Relaxed crystal structures

Cs2TlAsBr6 (Fm-3m), relaxed in r2SCAN+rVV10:
{"group": "Fm-3m", "cell": {"a": 11.362}, "sites": [["Cs", "8c", 0.25, 0.25, 0.25], ["Tl", "4a", 0, 0, 0], ["As", "4b", 0.5, 0.5, 0.5], ["Br", "24e", 0.2676, 0, 0]]}

Cs2TlBiBr6 (R-3), relaxed in r2SCAN+rVV10:
{"group": "R-3", "cell": {"a": 8.562, "c": 18.921}, "sites": [["Cs", "6c", 0, 0, 0.2488], ["Tl", "3a", 0, 0, 0], ["Bi", "3b", 0, 0, 0.5], ["Br", "18f", 0.0283, 0.4386, 0.2519]]}

Cs2TlBiBr6 (P-3m1), relaxed in r2SCAN+rVV10:
{"group": "P-3m1", "cell": {"a": 7.831, "c": 7.84}, "sites": [["Cs", "2d", "1/3", "2/3", 0.3206], ["Tl", "1a", 0, 0, 0], ["Bi", "1b", 0, 0, 0.5], ["Br", "6i", 0.1728, 0.8272, 0.7104]]}

Cs2TlBiBr6 (C2/m), relaxed in r2SCAN+rVV10:
{"group": "C2/m", "cell": {"a": 13.129, "b": 7.83, "c": 7.96, "beta": 105.41}, "sites": [["Cs", "4i", 0.3274, 0, 0.2667], ["Tl", "2a", 0, 0, 0], ["Bi", "2c", 0, 0, 0.5], ["Br", "4i", 0.1844, 0, 0.7953], ["Br", "8j", 0.0905, 0.2576, 0.3285]]}

Cs2TlBiBr6 (I4/m), relaxed in r2SCAN+rVV10:
{"group": "I4/m", "cell": {"a": 8.165, "c": 12.067}, "sites": [["Cs", "4d", 0, 0.5, 0.25], ["Bi", "2a", 0, 0, 0], ["Tl", "2b", 0, 0, 0.5], ["Br", "4e", 0, 0, 0.2375], ["Br", "8h", 0.3049, 0.1688, 0]]}

Cs2TlBiI6 (C2/m), relaxed in r2SCAN+rVV10:
{"group": "C2/m", "cell": {"a": 14.039, "b": 8.421, "c": 8.349, "beta": 105.33}, "sites": [["Cs", "4i", 0.3301, 0, 0.268], ["Tl", "2a", 0, 0, 0], ["Bi", "2c", 0, 0, 0.5], ["I", "4i", 0.1855, 0, 0.8012], ["I", "8j", 0.092, 0.2573, 0.3244]]}

Cs2TlBiBr6 (C2/m), relaxed in r2SCAN:
{"group": "C2/m", "cell": {"a": 13.505, "b": 7.968, "c": 8.051, "beta": 105.13}, "sites": [["Cs", "4i", 0.3252, 0, 0.2732], ["Tl", "2a", 0, 0, 0], ["Bi", "2c", 0, 0, 0.5], ["Br", "4i", 0.1795, 0, 0.7916], ["Br", "8j", 0.0878, 0.2541, 0.3288]]}
